Relaxed structures: P63/mmc Re(0001) on R-3c Cr2O3(01-12)

4 cells of Re(0001) on 1 of Cr2O3(01-12), with [1-100] along [2-1-10]; the film is strained by +3.7% and −2.5% in the plane and −0.3% along its normal. The learned potential PET-MAD placed the film on the substrate, for up to three pairs of terminations. DFT then relaxed up to 6 Å on each side of the interface, with the rest of the substrate held and the rest of the film rigid, and the same atoms of each slab alone.

The interface (20 Cr, 30 O and 24 Re atoms), relaxed in r2SCAN+rVV10:
74
Lattice="4.943 0 0 0 5.364 0 0 0 43.2" pbc="T T F"
O 1.731 1.158 6.752
O 0.745 3.84 6.752
Cr 0.157 0.255 7.17
Cr 2.318 2.937 7.171
O 3.984 1.758 7.728
O 3.434 4.441 7.728
Cr 2.506 0.574 8.542
Cr 4.911 3.255 8.541
O 1.702 2.498 8.984
O 0.773 5.18 8.983
O 3.235 0.728 10.322
O 4.181 3.41 10.322
Cr 2.47 2.636 10.717
Cr 0.002 5.317 10.716
O 0.951 1.416 11.474
O 1.52 4.098 11.474
Cr 2.471 0.296 12.178
Cr 0 2.978 12.178
O 3.232 2.116 12.589
O 4.183 4.798 12.589
O 1.711 0.311 13.984
O 0.76 2.993 13.984
Cr 2.471 2.131 14.396
Cr 0 4.813 14.396
O 3.992 1.011 15.099
O 3.422 3.693 15.099
Cr 0 2.573 15.803
Cr 2.471 5.255 15.803
O 1.711 1.712 16.214
O 0.76 4.394 16.214
O 4.183 2.588 17.609
O 3.232 5.27 17.609
Cr 2.471 1.727 18.02
Cr 0 4.409 18.02
O 0.952 0.608 18.718
O 1.519 3.29 18.718
Cr 0 2.172 19.417
Cr 2.471 4.854 19.417
O 3.235 1.307 19.839
O 4.179 3.987 19.841
O 0.75 2.186 21.212
O 1.714 4.871 21.208
Cr 2.462 1.324 21.636
Cr 0.006 3.997 21.641
O 3.986 0.193 22.373
O 3.423 2.877 22.383
Cr 4.931 1.747 23.06
Cr 2.467 4.452 23.06
O 1.642 0.868 23.392
O 0.833 3.538 23.397
Re 1.34 0.997 25.444
Re 1.244 3.653 25.439
Re 3.782 5.055 25.547
Re 3.712 2.4 25.562
Re 4.637 1.027 27.621
Re 2.121 2.349 27.623
Re 4.629 3.705 27.613
Re 2.142 5.039 27.587
Re 1.272 1.019 29.904
Re 3.738 2.362 29.898
Re 1.276 3.706 29.918
Re 3.737 5.043 29.896
Re 4.632 1.022 32.064
Re 2.161 2.363 32.064
Re 4.632 3.704 32.064
Re 2.161 5.045 32.064
Re 1.313 1.025 34.32
Re 3.784 2.366 34.32
Re 1.313 3.707 34.32
Re 3.784 5.048 34.32
Re 4.639 1.026 36.428
Re 2.168 2.367 36.428
Re 4.639 3.708 36.428
Re 2.168 5.049 36.428

The slab of R-3c Cr2O3(01-12) alone (20 Cr and 30 O atoms), relaxed in r2SCAN+rVV10:
50
Lattice="4.943 0 0 0 5.364 0 0 0 30.24" pbc="T T F"
O 1.731 1.158 6.772
O 0.745 3.84 6.772
Cr 0.157 0.255 7.19
Cr 2.318 2.937 7.191
O 3.984 1.758 7.748
O 3.434 4.441 7.747
Cr 2.506 0.574 8.562
Cr 4.911 3.255 8.561
O 1.702 2.498 9.003
O 0.773 5.18 9.003
O 3.235 0.728 10.342
O 4.181 3.41 10.341
Cr 2.47 2.636 10.737
Cr 0.002 5.317 10.735
O 0.951 1.416 11.494
O 1.52 4.098 11.494
Cr 2.471 0.296 12.198
Cr 0 2.978 12.198
O 3.232 2.116 12.609
O 4.183 4.798 12.609
O 1.711 0.311 14.004
O 0.76 2.993 14.004
Cr 2.471 2.131 14.415
Cr 0 4.813 14.415
O 3.992 1.011 15.119
O 3.422 3.693 15.119
Cr 0 2.573 15.822
Cr 2.471 5.255 15.822
O 1.711 1.712 16.234
O 0.76 4.394 16.234
O 4.183 2.588 17.628
O 3.232 5.27 17.628
Cr 2.471 1.727 18.04
Cr 0 4.409 18.04
O 0.953 0.607 18.74
O 1.519 3.289 18.74
Cr 4.932 2.168 19.43
Cr 2.483 4.85 19.43
O 3.237 1.303 19.854
O 4.178 3.985 19.854
O 0.771 2.18 21.223
O 1.701 4.862 21.223
Cr 2.493 1.315 21.693
Cr 4.922 3.997 21.693
O 3.99 0.192 22.418
O 3.424 2.874 22.418
Cr 0.113 1.767 22.973
Cr 2.358 4.449 22.973
O 1.696 0.849 23.43
O 0.776 3.531 23.43

The strained slab of P63/mmc Re(0001) alone (24 Re atoms), relaxed in r2SCAN+rVV10:
24
Lattice="4.943 0 0 0 5.364 0 0 0 24" pbc="T T F"
Re 1.233 1.079 6.536
Re 3.705 2.428 6.536
Re 1.233 3.761 6.536
Re 3.705 5.11 6.536
Re 4.56 1.084 8.627
Re 2.089 2.423 8.627
Re 4.56 3.766 8.627
Re 2.089 5.105 8.627
Re 1.241 1.083 10.931
Re 3.713 2.424 10.931
Re 1.241 3.764 10.931
Re 3.713 5.106 10.931
Re 4.593 1.082 13.099
Re 2.122 2.423 13.099
Re 4.593 3.764 13.099
Re 2.122 5.105 13.099
Re 1.274 1.084 15.354
Re 3.745 2.425 15.354
Re 1.274 3.766 15.354
Re 3.745 5.107 15.354
Re 4.6 1.085 17.462
Re 2.129 2.427 17.462
Re 4.6 3.768 17.462
Re 2.129 5.109 17.462
